Relaxed surfaces of CuPHf2Si2Se (P4/nmm)

Miller indices refer to the conventional cell with roughly a = 3.6 Å, c = 18.0 Å. A slab's termination, or an adsorbate's site, needn't be the most stable one. Unless it was free, the lattice is the bulk crystal's, which may come from another functional.

A (001) slab (2 Cu, 4 Hf, 2 P, 2 Se and 4 Si atoms), relaxed in r2SCAN+rVV10:
14
Lattice="3.5504 0 0 0 3.5504 0 0 0 30.7731" pbc="T T F"
Se 2.663 2.663 7.413
Hf 0.888 0.888 8.574
Si 2.663 0.888 10.69
Si 0.888 2.663 10.69
Hf 2.663 2.663 12.827
P 0.888 0.888 13.762
Cu 2.663 0.888 15.387
Cu 0.888 2.663 15.387
P 2.663 2.663 17.011
Hf 0.888 0.888 17.946
Si 2.663 0.888 20.083
Si 0.888 2.663 20.083
Hf 2.663 2.663 22.199
Se 0.888 0.888 23.36

A (113) slab (10 Cu, 20 Hf, 10 P, 10 Se and 20 Si atoms), relaxed in r2SCAN+rVV10:
70
Lattice="5.0211 0 0 2.5105 19.5403 0 0 0 25.9635" pbc="T T F"
Se 2.511 6.716 7.608
P 2.511 0.045 7.842
Hf 5.021 5.842 7.828
Si 1.266 3.409 7.886
Si 3.755 3.409 7.886
Hf 5.021 0.891 8.34
Cu 3.777 17.669 8.41
Cu 6.265 17.669 8.41
Se 5.021 8.898 8.536
P 5.021 15.677 8.71
Si 3.763 12.317 8.762
Si 6.279 12.317 8.762
Hf 2.511 14.811 8.772
Hf 2.511 9.838 9.125
Hf 2.511 4.943 9.893
Si 1.249 2.489 10.199
Si 3.772 2.489 10.199
P 2.511 18.644 10.181
Se 5.021 5.938 10.363
Hf 5.021 19.538 10.552
Cu 3.784 16.65 10.69
Cu 6.259 16.65 10.69
Hf 5.021 13.804 10.813
Se 2.511 7.875 10.96
Si 3.764 11.326 11.061
Si 6.278 11.326 11.061
P 2.511 14.646 11.247
Hf 5.021 8.827 11.368
Hf 5.021 3.943 12.251
P 5.021 17.675 12.471
Si 1.259 1.491 12.565
Si 3.762 1.491 12.565
Se 2.511 4.923 12.597
Hf 2.511 18.56 12.841
Cu 3.778 15.67 12.982
Cu 6.264 15.67 12.982
Hf 2.511 12.779 13.122
Se 5.021 6.876 13.367
Si 3.77 10.308 13.399
Si 6.272 10.308 13.399
P 5.021 13.665 13.493
Hf 2.511 7.856 13.712
Hf 2.511 2.972 14.596
P 2.511 16.693 14.716
Si 1.253 0.473 14.902
Si 3.768 0.473 14.902
Se 5.021 3.924 15.004
Hf 5.021 17.535 15.15
Cu 3.784 14.689 15.274
Cu 6.259 14.689 15.274
Hf 5.021 11.801 15.411
Se 2.511 5.861 15.601
Si 1.261 9.31 15.764
Si 3.76 9.31 15.764
P 2.511 12.696 15.782
Hf 5.021 6.856 16.07
Hf 5.021 1.961 16.839
Hf 2.511 16.528 17.192
Si 3.763 19.022 17.201
Si 6.279 19.022 17.201
P 5.021 15.662 17.253
Se 2.511 2.901 17.428
Hf 2.511 10.908 17.624
Cu 3.777 13.671 17.554
Cu 6.265 13.671 17.554
Hf 2.511 5.957 18.135
Si 1.245 8.39 18.077
Si 3.777 8.39 18.077
P 5.021 11.754 18.121
Se 5.021 5.083 18.355

A (215) slab (16 Cu, 32 Hf, 16 P, 16 Se and 32 Si atoms), relaxed in r2SCAN+rVV10:
112
Lattice="7.939 0 0 0 19.7009 0 0 0 26.8084" pbc="T T F"
Se 6.792 13.809 7.381
Si 7.684 17.469 7.679
P 5.31 4.809 8.01
Hf 1.041 15.016 8.116
Cu 6.835 3.211 8.203
Si 6.108 8.462 8.168
Hf 0.534 0.308 8.486
Si 2.003 17.665 8.493
P 2.82 1.467 8.592
Hf 7.454 6.077 8.66
Se 3.571 14.529 8.705
Cu 1.289 3.247 8.795
Hf 6.864 10.976 8.861
Si 0.425 8.689 9.002
Se 1.304 12.154 8.968
Cu 3.67 3.642 9.121
Si 4.345 18.016 9.074
P 1.974 5.431 9.338
Hf 5.946 15.705 9.255
Si 2.789 8.968 9.615
Hf 5.087 0.954 9.81
Hf 4.402 6.664 9.833
Si 6.751 18.329 9.821
P 7.518 2.108 10.026
Cu 5.859 4.03 10.254
Si 5.187 9.306 10.309
Hf 3.552 11.573 10.282
Se 5.932 12.871 10.495
Se 0.35 15.087 10.544
Si 1.188 18.632 10.644
Hf 2.803 16.331 10.76
Cu 0.369 4.309 10.901
P 6.725 6.176 11.029
Si 7.553 9.63 11.125
Hf 2.005 1.57 11.189
Hf 1.219 7.314 11.299
Si 3.589 18.948 11.309
P 4.357 2.782 11.537
Cu 2.794 4.604 11.454
Hf 0.411 12.244 11.654
Si 2.012 9.922 11.813
Se 5.174 15.742 11.88
Se 2.789 13.522 11.962
Si 5.939 19.318 12.059
Hf 7.521 17.064 12.242
Cu 5.13 4.948 12.359
P 3.585 6.781 12.359
Hf 6.72 2.258 12.634
Si 4.366 10.282 12.561
Hf 5.957 8.015 12.755
Si 0.388 19.654 12.806
P 1.181 3.445 12.947
Cu 7.529 5.293 13.116
Hf 5.163 12.893 13.142
Si 6.757 10.627 13.293
Se 1.985 16.417 13.339
Si 2.77 0.251 13.515
Se 7.542 14.161 13.47
Cu 1.998 5.584 13.692
Hf 4.364 17.686 13.667
P 0.406 7.432 13.862
Si 1.2 10.924 14.003
Hf 3.57 2.863 14.054
Si 5.16 0.595 14.248
Hf 2.806 8.62 14.174
P 5.941 4.097 14.449
Cu 4.397 5.93 14.45
Hf 2.006 13.514 14.567
Si 3.588 11.26 14.749
Se 6.737 17.056 14.847
Se 4.352 14.836 14.928
Si 7.515 0.955 14.995
Hf 1.177 18.334 15.154
P 5.17 8.095 15.272
Cu 6.733 6.273 15.355
Hf 0.369 3.563 15.509
Si 5.938 11.63 15.5
Hf 7.521 9.308 15.62
Si 1.974 1.248 15.683
P 2.801 4.701 15.78
Cu 1.219 6.569 15.908
Hf 6.723 14.247 16.048
Si 0.4 11.946 16.165
Se 1.238 15.492 16.265
Se 3.594 17.707 16.313
Si 4.339 1.571 16.499
Hf 5.975 19.006 16.526
Cu 3.667 6.848 16.554
P 2.009 8.77 16.783
Hf 5.125 4.214 16.976
Hf 4.44 9.923 16.998
Si 2.775 12.249 16.987
Si 6.738 1.91 17.193
P 7.553 5.446 17.47
Hf 3.58 14.873 17.553
Cu 5.857 7.235 17.688
Si 5.182 12.562 17.735
Si 1.163 2.188 17.806
Se 0.284 18.424 17.84
Hf 2.663 19.602 17.947
Cu 0.299 7.63 18.013
Hf 2.072 4.8 18.148
Se 5.956 16.05 18.104
P 6.707 9.41 18.216
Hf 1.054 10.569 18.323
Si 7.524 12.914 18.315
Si 3.419 2.415 18.64
Cu 2.692 7.666 18.606
Hf 0.546 15.562 18.692
P 4.217 6.068 18.798
Si 1.843 13.11 19.13
Se 2.735 16.769 19.428

A (111) slab (10 Cu, 20 Hf, 10 P, 10 Se and 20 Si atoms), relaxed in r2SCAN+rVV10:
70
Lattice="5.0211 0 0 2.5105 18.2044 0 0 0 26.9862" pbc="T T F"
P 5.021 1.498 7.551
Hf 2.51 2.231 7.936
Si 3.765 13.174 7.904
Si 6.276 13.174 7.904
Se 2.511 7.547 8.085
Se 5.021 9.777 8.447
Hf 5.021 6.747 8.499
Cu 3.763 17.937 8.544
Cu 6.278 17.937 8.544
Hf 2.511 10.842 8.793
Si 1.251 4.391 9.132
Si 3.77 4.391 9.133
Hf 5.021 15.144 9.416
P 2.51 16.145 9.356
P 2.51 1.08 10.117
Hf 5.021 2.06 10.217
Si 3.769 12.804 10.287
Si 6.273 12.804 10.287
Hf 2.51 6.312 10.736
Se 5.021 7.399 10.941
Cu 3.74 17.492 11.032
Cu 6.302 17.492 11.032
Se 2.511 9.438 11.074
Hf 5.021 10.48 11.207
Si 1.253 4.029 11.685
Si 3.767 4.029 11.686
Hf 2.51 14.774 11.824
P 5.021 15.713 11.983
P 5.021 0.776 12.544
Hf 2.51 1.701 12.693
Si 3.766 12.444 12.801
Si 6.277 12.444 12.801
Hf 5.021 5.967 13.26
Se 2.511 7.001 13.369
Cu 3.767 17.166 13.493
Cu 6.275 17.166 13.493
Se 5.021 9.126 13.617
Hf 2.51 10.161 13.727
Si 1.255 3.683 14.185
Si 3.766 3.683 14.185
Hf 5.021 14.426 14.293
P 2.511 15.351 14.442
P 2.511 0.414 15.003
Hf 5.021 1.353 15.162
Si 3.764 12.098 15.301
Si 6.278 12.098 15.301
Hf 2.511 5.647 15.78
Se 5.021 6.689 15.912
Se 2.511 8.728 16.046
Cu 3.74 16.84 15.954
Cu 6.303 16.84 15.954
Hf 5.021 9.815 16.25
Si 1.258 3.323 16.699
Si 3.763 3.323 16.699
Hf 2.511 14.068 16.769
P 5.021 15.047 16.87
Hf 2.511 0.983 17.57
P 2.511 18.187 17.63
Si 3.761 11.736 17.854
Si 6.281 11.736 17.855
Hf 5.021 5.285 18.193
Cu 3.764 16.395 18.442
Cu 6.279 16.395 18.442
Se 2.51 6.35 18.539
Hf 2.51 9.381 18.487
Se 5.021 8.58 18.901
Si 1.255 2.953 19.083
Si 3.766 2.953 19.082
Hf 5.021 13.896 19.05
P 2.511 14.629 19.436

A (102) slab (8 Cu, 16 Hf, 8 P, 8 Se and 16 Si atoms), relaxed in r2SCAN+rVV10:
56
Lattice="3.5504 0 0 0 19.3783 0 0 0 27.7485" pbc="T T F"
P 2.663 14.342 7.542
Se 2.663 5.333 7.607
Si 2.663 10.547 7.995
Si 2.663 1.501 8.102
Cu 0.888 15.633 8.155
Hf 0.888 12.729 8.82
Hf 0.888 3.736 8.877
Hf 2.663 8.031 9
Hf 2.663 18.339 9.135
Si 0.888 10.069 9.622
Si 0.888 0.995 9.707
Cu 2.663 15.144 9.797
Se 0.888 6.443 10.206
P 0.888 16.747 10.23
P 2.663 12.917 10.792
Se 2.663 3.844 10.954
Si 2.663 9.422 11.369
Cu 0.888 14.474 11.394
Si 2.663 0.248 11.454
Hf 0.888 2.216 12.239
Hf 2.663 6.802 12.243
Hf 0.888 11.417 12.169
Hf 2.663 16.942 12.262
Si 0.888 8.787 13.014
Cu 2.663 13.828 13.044
Si 0.888 18.942 13.059
Se 0.888 5.151 13.469
P 0.888 15.384 13.58
P 2.663 11.664 14.168
Se 2.663 2.518 14.279
Si 2.663 8.105 14.689
Cu 0.888 13.219 14.704
Si 2.663 18.26 14.735
Hf 0.888 0.867 15.506
Hf 2.663 5.454 15.509
Hf 0.888 10.106 15.487
Hf 2.663 15.631 15.579
Si 0.888 7.421 16.295
Cu 2.663 12.574 16.355
Si 0.888 17.626 16.379
Se 0.888 3.825 16.794
P 0.888 14.13 16.957
Se 2.663 1.227 17.542
P 2.663 10.301 17.519
Si 2.663 6.675 18.041
Cu 0.888 11.904 17.952
Si 2.663 16.979 18.126
Hf 0.888 8.708 18.613
Hf 0.888 19.017 18.748
Hf 2.663 3.934 18.871
Hf 2.663 14.319 18.928
Si 0.888 6.168 19.647
Cu 2.663 11.415 19.593
Si 0.888 16.501 19.753
Se 0.888 2.336 20.142
P 0.888 12.706 20.207

A (112) slab (10 Cu, 20 Hf, 10 P, 10 Se and 20 Si atoms), relaxed in r2SCAN+rVV10 with the first 24 atoms held:
70
Lattice="5.0211 0 0 0 18.7165 0 0 0 26.5695" pbc="T T F"
Hf 2.511 9.122 11.195
Hf 0 0.107 11.291
Cu 1.255 16.023 11.814
Cu 3.766 16.023 11.814
Hf 0 13.222 12.337
Hf 2.511 4.206 12.433
P 2.511 14.126 12.589
Se 0 5.24 12.72
Si 1.255 10.831 12.974
Si 3.766 10.831 12.974
Si 1.255 1.825 13.072
Si 3.766 1.825 13.072
Se 2.511 7.415 13.326
P 0 17.245 13.457
Hf 0 8.449 13.614
Hf 2.511 18.15 13.709
Cu 1.255 15.349 14.232
Cu 3.766 15.349 14.232
Hf 2.511 12.548 14.756
Hf 0 3.533 14.851
P 0 13.453 15.007
Se 2.511 4.567 15.139
Si 1.255 10.157 15.393
Si 3.766 10.157 15.393
Se 0 6.51 7.624
P 2.511 15.372 7.705
Hf 0 14.574 7.805
Hf 2.511 5.649 7.929
Si 1.252 12.113 8.102
Si 3.769 12.113 8.102
Si 1.245 3.218 8.221
Si 3.776 3.218 8.221
Se 2.511 8.746 8.346
P 0 18.652 8.572
Hf 0 9.727 8.807
Hf 2.511 0.775 8.962
Cu 1.258 16.754 9.225
Cu 3.763 16.754 9.225
Hf 2.511 13.906 9.942
Hf 0 4.953 10.05
P 0 14.819 10.243
Se 2.511 6.027 10.429
Si 1.248 11.501 10.513
Si 3.773 11.501 10.513
Si 1.257 2.543 10.615
Si 3.764 2.543 10.615
Se 0 8.074 10.893
P 2.511 17.887 11.001
Si 1.258 1.149 15.536
Si 3.763 1.149 15.536
Se 0 6.649 15.625
P 2.511 16.601 15.836
Hf 2.511 7.744 15.992
Hf 0 17.462 16.111
Cu 1.262 14.691 16.564
Cu 3.759 14.691 16.564
Hf 0 11.875 17.113
Hf 2.511 2.917 17.231
P 2.511 12.677 17.628
Se 0 3.896 17.688
Si 1.262 9.467 17.82
Si 3.759 9.467 17.82
Si 1.255 0.521 17.961
Si 3.766 0.521 17.961
Hf 0 7.049 18.118
Hf 2.511 16.82 18.312
Se 2.511 6.191 18.421
P 0 16.022 18.612
Cu 1.241 14.116 18.844
Cu 3.781 14.116 18.844

A (112) slab (10 Cu, 20 Hf, 10 P, 10 Se and 20 Si atoms), relaxed in r2SCAN+rVV10:
70
Lattice="5.0211 0 0 0 18.7165 0 0 0 27.0925" pbc="T T F"
Cu 4 17.976 7.935
Se 2.508 7.249 8.12
P 0.012 15.997 8.072
Hf 2.518 15.216 8.348
Hf 5.019 6.391 8.427
Si 1.245 12.794 8.621
Si 3.753 12.783 8.623
Si 1.264 3.975 8.75
Si 3.757 3.978 8.756
Se 5.014 9.419 8.791
P 2.514 0.634 8.999
Hf 2.502 10.387 9.276
Hf 0.004 1.562 9.493
Cu 1.102 17.484 9.616
Cu 3.564 17.395 10.13
Hf 4.995 14.549 10.491
Hf 2.512 5.711 10.581
P 2.481 15.438 10.807
Se 0 6.745 10.939
Si 1.248 12.122 11.023
Si 3.753 12.117 11.028
Si 1.258 3.309 11.164
Si 3.778 3.31 11.165
Se 2.506 8.698 11.338
P 0.007 18.629 11.513
Hf 5.016 9.696 11.624
Hf 2.527 0.868 11.787
Cu 1.253 16.757 12.315
Cu 3.789 16.7 12.4
Hf 2.502 13.813 12.9
Hf 0.004 4.984 13.033
P 5.014 14.753 13.131
Se 2.513 5.989 13.267
Si 1.244 11.413 13.474
Si 3.762 11.412 13.474
Si 1.267 2.59 13.618
Si 3.769 2.59 13.618
Se 5.018 8.013 13.825
P 2.518 17.966 13.962
Hf 2.506 9.018 14.059
Hf 0.009 0.189 14.192
Cu 3.743 16.018 14.692
Cu 1.257 15.962 14.778
Hf 5.005 13.134 15.305
Hf 2.516 4.306 15.468
P 2.503 14.09 15.58
Se 0.004 5.304 15.755
Si 1.252 10.694 15.929
Si 3.753 10.692 15.928
Si 1.262 1.88 16.07
Si 3.778 1.885 16.065
Se 2.511 7.257 16.154
P 0.029 17.281 16.286
Hf 5.02 8.291 16.512
Hf 2.537 18.17 16.601
Cu 3.968 15.324 16.963
Cu 1.409 15.235 17.476
Hf 2.506 12.44 17.6
Hf 0.009 3.615 17.816
P 5.018 13.368 18.094
Se 2.517 4.583 18.302
Si 1.247 10.027 18.343
Si 3.775 10.024 18.336
Si 1.265 1.209 18.472
Si 3.779 1.219 18.469
Hf 2.512 7.611 18.666
Hf 5.014 17.503 18.744
Se 0.002 6.753 18.973
P 2.499 16.722 19.021
Cu 3.531 14.743 19.158

A (113) slab (10 Cu, 20 Hf, 10 P, 10 Se and 20 Si atoms), relaxed in r2SCAN+rVV10:
70
Lattice="5.0211 0 0 2.5105 19.5403 0 0 0 26.5827" pbc="T T F"
Se 2.5 10.028 7.74
P 2.528 16.568 7.81
Si 6.263 13.346 7.95
Cu 6.49 18.525 7.919
Si 3.755 13.358 7.953
Hf 5.034 15.776 7.984
Hf 5.009 10.934 8.313
Se 2.51 6.623 9.09
P 2.508 0.167 9.192
Hf 5.021 5.785 9.278
Si 1.271 3.411 9.372
Si 3.752 3.413 9.383
Cu 3.635 17.765 9.583
Hf 5.025 0.973 9.813
Se 5.014 8.831 10.018
Hf 2.484 14.819 10.027
Cu 6.114 17.641 10.03
Si 3.756 12.345 10.25
Si 6.263 12.34 10.253
P 4.992 15.637 10.449
Hf 2.503 9.838 10.471
Hf 2.513 4.944 11.41
P 2.523 18.653 11.599
Si 1.257 2.5 11.699
Si 3.781 2.502 11.701
Se 5.022 5.92 11.818
Hf 2.528 0.013 11.991
Cu 3.76 16.701 12.133
Cu 6.29 16.647 12.2
Hf 5.011 13.748 12.311
Se 2.507 7.845 12.405
Si 3.752 11.282 12.552
Si 6.273 11.282 12.551
P 2.503 14.632 12.662
Hf 5.016 8.82 12.819
Hf 5.027 3.947 13.764
P 5.028 17.675 13.921
Si 1.269 1.485 14.031
Si 3.769 1.485 14.032
Se 2.514 4.921 14.178
Hf 2.521 18.559 14.272
Cu 3.772 15.606 14.45
Cu 6.263 15.66 14.383
Hf 2.494 12.753 14.592
Se 5.02 6.847 14.765
Si 3.764 10.267 14.884
Si 6.261 10.265 14.882
P 5.009 13.654 14.983
Hf 2.508 7.823 15.173
Hf 2.518 2.929 16.111
P 2.54 16.67 16.133
Si 1.265 0.421 16.333
Si 3.779 0.426 16.33
Se 5.028 3.936 16.565
Cu 6.439 14.666 16.552
Hf 5.047 17.488 16.556
Hf 5.017 11.793 16.769
Cu 3.896 14.542 16.999
Si 1.269 9.354 17.2
Si 3.75 9.356 17.21
Hf 5.021 6.982 17.305
P 2.513 12.6 17.391
Se 2.511 6.144 17.493
Hf 5.033 1.833 18.269
Hf 2.498 16.531 18.599
Si 3.776 18.949 18.63
Si 6.29 18.961 18.633
Cu 6.062 13.782 18.664
Se 2.521 2.739 18.843
P 5.004 15.739 18.773

A (103) slab (8 Cu, 16 Hf, 8 P, 8 Se and 16 Si atoms), relaxed in r2SCAN+rVV10:
56
Lattice="3.5504 0 0 0 20.9415 0 0 0 27.0415" pbc="T T F"
Si 2.663 3.685 7.518
Se 2.663 7.541 7.529
Hf 2.663 1.044 8.198
Cu 2.663 18.772 8.398
Hf 0.888 5.788 8.57
Si 2.663 12.677 8.741
P 2.663 16.467 8.845
P 0.888 20.173 8.801
Si 0.888 2.962 9.037
Hf 2.663 10.024 9.315
Cu 0.888 17.724 9.731
Hf 0.888 14.697 9.912
Se 0.888 8.249 10.247
Si 0.888 11.929 10.264
Se 2.663 5.574 10.647
Si 2.663 1.924 10.662
Hf 2.663 20.063 11.01
Cu 2.663 16.891 11.247
Hf 0.888 3.761 11.707
Si 2.663 10.978 11.876
P 2.663 14.552 11.901
Si 0.888 0.977 12.107
P 0.888 18.335 12.057
Hf 2.663 8.238 12.313
Cu 0.888 15.974 12.757
Hf 0.888 12.818 12.989
Se 0.888 6.405 13.281
Si 0.888 10.076 13.388
Si 2.663 0.03 13.653
Se 2.663 3.702 13.761
Hf 2.663 18.23 14.053
Cu 2.663 15.074 14.284
Hf 0.888 1.869 14.729
Si 2.663 9.13 14.935
P 2.663 12.713 14.984
P 0.888 16.496 15.14
Si 0.888 20.07 15.166
Hf 2.663 6.346 15.334
Cu 0.888 14.157 15.794
Hf 0.888 10.985 16.031
Se 0.888 4.533 16.395
Si 0.888 8.183 16.38
Se 2.663 1.857 16.795
Si 2.663 19.119 16.777
Hf 2.663 16.351 17.129
Cu 2.663 13.325 17.31
Hf 0.888 0.083 17.726
Si 2.663 7.145 18.004
P 2.663 10.875 18.241
P 0.888 14.582 18.196
Si 0.888 18.371 18.301
Hf 2.663 4.319 18.471
Cu 0.888 12.276 18.644
Hf 0.888 9.062 18.844
Se 0.888 2.566 19.513
Si 0.888 6.422 19.523

A (216) slab (16 Cu, 32 Hf, 16 P, 16 Se and 32 Si atoms), relaxed in r2SCAN+rVV10:
112
Lattice="7.939 0 0 -3.1756 20.3926 0 0 0 25.7" pbc="T T F"
Si 2.925 9.548 7.435
P 2.128 5.932 7.533
Se 0.465 16.087 7.511
Si 1.377 19.552 7.683
Cu 3.668 4.355 7.821
Se -1.937 13.298 7.937
Hf 3.728 12.026 7.987
Hf 4.289 7.215 8.073
Si 5.198 9.816 8.222
Hf 2.652 17.217 8.239
Hf 5.285 1.679 8.364
P -0.348 2.745 8.39
Cu 6.042 4.529 8.393
Si 3.611 19.774 8.539
Cu 0.485 4.927 8.766
P 6.756 6.708 8.801
Si -0.386 10.211 8.789
Se 5.131 16.661 8.919
Si -2 20.1 9.094
Hf 1.222 7.934 9.197
Hf 0.337 12.866 9.243
Se 2.755 14.188 9.23
Hf -0.41 17.83 9.371
Si 1.992 10.591 9.49
Hf 1.927 2.352 9.638
Si 3.589 0.06 9.813
P 4.348 3.523 9.802
Cu 2.704 5.376 9.82
Si 4.382 10.97 10.285
P 3.551 7.569 10.418
Cu 5.148 5.727 10.451
Hf 5.17 13.657 10.536
Si 5.949 0.413 10.626
Hf 5.989 8.703 10.618
Se -0.411 14.988 10.75
Se 1.935 17.262 10.68
Si -1.164 11.35 10.908
Hf 4.378 18.519 10.889
Hf 6.772 3.054 10.966
Cu -0.38 6.066 10.99
P 1.187 4.272 11.215
Si 0.423 0.756 11.271
Si 1.187 11.781 11.613
P 0.413 8.285 11.7
Cu 1.963 6.478 11.844
Si 2.769 1.166 11.983
Hf 2.776 9.525 12.004
Hf 1.969 14.439 11.971
Se -1.175 17.988 12.008
Se 4.364 15.749 12.172
Si 3.573 12.186 12.312
Hf 1.178 19.319 12.326
Hf 3.546 3.84 12.356
P 5.947 5.041 12.56
Cu 4.354 6.878 12.567
Si 5.158 1.555 12.706
Si 5.956 12.538 12.994
Cu 6.761 7.216 13.133
P 5.167 9.052 13.14
Hf -0.371 10.253 13.344
Si 7.541 1.908 13.388
Hf -1.178 15.167 13.374
Se 3.575 18.737 13.528
Hf 0.399 4.568 13.696
Si 0.407 12.928 13.717
Se 1.175 16.498 13.692
Hf -1.969 20.047 13.729
Cu 1.212 7.616 13.856
P 2.763 5.809 14
Si 1.989 2.313 14.087
Si 2.753 13.337 14.429
P 1.989 9.821 14.485
Cu 3.556 8.027 14.71
Hf 4.342 11.039 14.734
Si 4.34 2.744 14.792
Hf 3.561 15.967 14.811
Se -1.935 17.224 15.02
Se 0.411 19.499 14.95
Hf 5.126 5.391 15.082
Si 5.165 13.68 15.074
Hf 5.945 0.436 15.164
Cu 5.966 8.367 15.248
P -0.376 6.524 15.282
Si 6.733 3.124 15.415
Cu 0.471 8.718 15.88
P -1.172 10.57 15.898
Si -0.413 14.034 15.887
Hf 1.248 11.742 16.062
Si 1.184 3.502 16.21
Hf 0.41 16.657 16.329
Hf 2.838 1.227 16.457
Hf 1.953 6.159 16.503
Se -2.755 20.298 16.47
Si 2 14.386 16.606
Se 2.808 17.826 16.781
Si 3.562 3.883 16.91
P 4.359 7.385 16.899
Cu 2.691 9.167 16.934
Si 4.328 14.713 17.161
Cu 5.073 9.565 17.307
P 3.523 11.349 17.31
Hf 5.829 12.414 17.336
Si 5.917 4.278 17.478
Hf -2.652 17.269 17.461
Hf 6.825 6.879 17.627
Hf 7.386 2.068 17.713
Se 5.113 0.796 17.763
Cu -0.492 9.739 17.879
Si -1.377 14.934 18.017
P 1.047 8.162 18.167
Se -0.465 18.399 18.189
Si 0.25 4.546 18.265
